Relaxed crystal structures

Nb5Se2 (I4/mmm), relaxed in r2SCAN:
{"group": "I4/mmm", "cell": {"a": 3.367, "c": 23.968}, "sites": [["Nb", "2a", 0, 0, 0], ["Nb", "4e", 0, 0, 0.4327], ["Nb", "4e", 0, 0, 0.1369], ["Se", "4e", 0, 0, 0.3135]]}

Nb9Se (Cmcm), relaxed in r2SCAN:
{"group": "Cmcm", "cell": {"a": 3.385, "b": 10.453, "c": 20.297}, "sites": [["Nb", "4c", 0, 0.1311, 0.25], ["Nb", "8f", 0, 0.4499, 0.1754], ["Nb", "8f", 0, 0.742, 0.1265], ["Nb", "8f", 0, 0.0529, 0.0757], ["Nb", "8f", 0, 0.353, 0.0243], ["Se", "4c", 0, 0.8284, 0.25]]}

Ti3Nb6Se (Cmcm), relaxed in r2SCAN:
{"group": "Cmcm", "cell": {"a": 3.373, "b": 10.136, "c": 20.477}, "sites": [["Ti", "4c", 0, 0.1333, 0.25], ["Ti", "8f", 0, 0.4454, 0.173], ["Nb", "8f", 0, 0.7327, 0.1291], ["Nb", "8f", 0, 0.0474, 0.0761], ["Nb", "8f", 0, 0.348, 0.0261], ["Se", "4c", 0, 0.8382, 0.25]]}

Nb9Se (C2/m), relaxed in r2SCAN:
{"group": "C2/m", "cell": {"a": 10.501, "b": 3.341, "c": 20.517, "beta": 88.07}, "sites": [["Nb", "4i", 0.0941, 0, 0.0655], ["Nb", "4i", 0.7696, 0, 0.1255], ["Nb", "4i", 0.4709, 0, 0.1705], ["Nb", "4i", 0.1574, 0, 0.2246], ["Nb", "4i", 0.8564, 0, 0.2738], ["Nb", "4i", 0.5556, 0, 0.3235], ["Nb", "4i", 0.255, 0, 0.3741], ["Nb", "4i", 0.9536, 0, 0.4246], ["Nb", "4i", 0.6515, 0, 0.475], ["Se", "4i", 0.3772, 0, 0.0433]]}

Nb9Se (C2/m), no spin, relaxed in r2SCAN:
{"group": "C2/m", "cell": {"a": 10.448, "b": 3.349, "c": 21.456, "beta": 103.47}, "sites": [["Nb", "4i", 0.8523, 0, 0.0779], ["Nb", "4i", 0.567, 0, 0.1285], ["Nb", "4i", 0.2933, 0, 0.1771], ["Nb", "4i", 0.0102, 0, 0.2288], ["Nb", "4i", 0.735, 0, 0.277], ["Nb", "4i", 0.4621, 0, 0.3273], ["Nb", "4i", 0.1869, 0, 0.3762], ["Nb", "4i", 0.9125, 0, 0.4256], ["Nb", "4i", 0.6377, 0, 0.4756], ["Se", "4i", 0.1449, 0, 0.0497]]}

Hf3Nb6Se (Cmcm), relaxed in r2SCAN:
{"group": "Cmcm", "cell": {"a": 3.439, "b": 10.769, "c": 20.504}, "sites": [["Hf", "4c", 0, 0.1457, 0.25], ["Hf", "8f", 0, 0.4533, 0.1685], ["Nb", "8f", 0, 0.7404, 0.1239], ["Nb", "8f", 0, 0.061, 0.0711], ["Nb", "8f", 0, 0.3519, 0.0257], ["Se", "4c", 0, 0.8396, 0.25]]}

Hf3Nb7 (C2/m), no spin, relaxed in r2SCAN:
{"group": "C2/m", "cell": {"a": 10.596, "b": 3.33, "c": 10.917, "beta": 91.08}, "sites": [["Hf", "2a", 0, 0, 0], ["Hf", "4i", 0.2849, 0, 0.1158], ["Nb", "4i", 0.5824, 0, 0.2203], ["Nb", "4i", 0.8983, 0, 0.3133], ["Nb", "4i", 0.2009, 0, 0.402], ["Nb", "2d", 0.5, 0, 0.5]]}

Ti3Nb4Mo2Se (Cmcm), relaxed in r2SCAN:
{"group": "Cmcm", "cell": {"a": 3.295, "b": 10.266, "c": 20.045}, "sites": [["Ti", "4c", 0, 0.1404, 0.25], ["Ti", "8f", 0, 0.4533, 0.1695], ["Nb", "8f", 0, 0.7352, 0.1273], ["Mo", "8f", 0, 0.0507, 0.0769], ["Nb", "8f", 0, 0.3556, 0.0246], ["Se", "4c", 0, 0.8449, 0.25]]}

Nb4Se (P42/m), relaxed in r2SCAN:
{"group": "P4_2/m", "cell": {"a": 10.475, "c": 3.396}, "sites": [["Nb", "4j", 0.4467, 0.1532, 0], ["Nb", "4j", 0.7484, 0.2445, 0], ["Nb", "4j", 0.052, 0.3605, 0], ["Nb", "4j", 0.3501, 0.4549, 0], ["Se", "4j", 0.2006, 0.0545, 0]]}

Ti2Nb7Se (C2/m), relaxed in r2SCAN:
{"group": "C2/m", "cell": {"a": 10.144, "b": 3.367, "c": 21.695, "beta": 103.59}, "sites": [["Ti", "4i", 0.8639, 0, 0.0735], ["Ti", "4i", 0.5933, 0, 0.131], ["Nb", "4i", 0.3233, 0, 0.1737], ["Nb", "4i", 0.0383, 0, 0.224], ["Nb", "4i", 0.762, 0, 0.272], ["Nb", "4i", 0.4839, 0, 0.3241], ["Nb", "4i", 0.2027, 0, 0.3743], ["Nb", "4i", 0.9202, 0, 0.4245], ["Nb", "4i", 0.64, 0, 0.4751], ["Se", "4i", 0.154, 0, 0.052]]}

Ti6Nb2Se (P-62m), relaxed in r2SCAN:
{"group": "P-62m", "cell": {"a": 7.357, "c": 3.312}, "sites": [["Ti", "3f", 0.2703, 0, 0], ["Ti", "3g", 0.6172, 0, 0.5], ["Nb", "2c", "1/3", "2/3", 0], ["Se", "1b", 0, 0, 0.5]]}
